Relaxed crystal structures

Sc5HfC4 (C2/m), relaxed in r2SCAN:
{"group": "C2/m", "cell": {"a": 14.425, "b": 3.318, "c": 6.661, "beta": 102.85}, "sites": [["Sc", "2a", 0, 0, 0], ["Sc", "4i", 0.3327, 0, 0.6442], ["Sc", "4i", 0.3413, 0, 0.1918], ["Hf", "2c", 0, 0, 0.5], ["C", "4i", 0.1667, 0, 0.587], ["C", "4i", 0.4993, 0, 0.752]]}

Sc2NbCrC3 (Cmcm), relaxed in r2SCAN:
{"group": "Cmcm", "cell": {"a": 8.016, "b": 9.531, "c": 4.635}, "sites": [["Sc", "8g", 0.2172, 0.1213, 0.25], ["Nb", "4c", 0, 0.3954, 0.25], ["Cr", "4c", 0, 0.8113, 0.25], ["C", "4c", 0, 0.6159, 0.25], ["C", "8g", 0.2194, 0.8722, 0.25]]}

Sc2NbCrC3 (C2/m), relaxed in r2SCAN:
{"group": "C2/m", "cell": {"a": 10.862, "b": 3.228, "c": 10.984, "beta": 107.29}, "sites": [["Sc", "4i", 0.3804, 0, 0.0751], ["Sc", "4i", 0.6124, 0, 0.4259], ["Cr", "4i", 0.1437, 0, 0.1573], ["Nb", "4i", 0.8453, 0, 0.3252], ["C", "2a", 0, 0, 0], ["C", "2c", 0, 0, 0.5], ["C", "4i", 0.744, 0, 0.1256], ["C", "4i", 0.2402, 0, 0.3619]]}

TiV2C3 (C2/m), relaxed in r2SCAN:
{"group": "C2/m", "cell": {"a": 5.143, "b": 8.907, "c": 5.15, "beta": 109.42}, "sites": [["Ti", "4g", 0, 0.3332, 0], ["V", "2a", 0, 0, 0], ["V", "2d", 0, 0.5, 0.5], ["V", "4h", 0, 0.168, 0.5], ["C", "4i", 0.2438, 0, 0.742], ["C", "8j", 0.25, 0.1649, 0.2554]]}

Ti2NbC3 (Pnma), relaxed in r2SCAN:
{"group": "Pnma", "cell": {"a": 6.2, "b": 4.387, "c": 9.296}, "sites": [["Ti", "4c", 0.1242, 0.25, 0.0828], ["Ti", "4c", 0.1234, 0.25, 0.7514], ["Nb", "4c", 0.1272, 0.25, 0.4153], ["C", "4c", 0.3713, 0.25, 0.9151], ["C", "4c", 0.3756, 0.25, 0.2497], ["C", "4c", 0.3777, 0.25, 0.5848]]}

TiC (Fm-3m), relaxed in PBEsol:
{"group": "Fm-3m", "cell": {"a": 4.293}, "sites": [["Ti", "4a", 0, 0, 0], ["C", "4b", 0.5, 0.5, 0.5]]}

Ti2NbC3 (P-3m1), relaxed in r2SCAN:
{"group": "P-3m1", "cell": {"a": 3.103, "c": 7.573}, "sites": [["Nb", "1a", 0, 0, 0], ["Ti", "2d", "1/3", "2/3", 0.6626], ["C", "2d", "1/3", "2/3", 0.1718], ["C", "1b", 0, 0, 0.5]]}
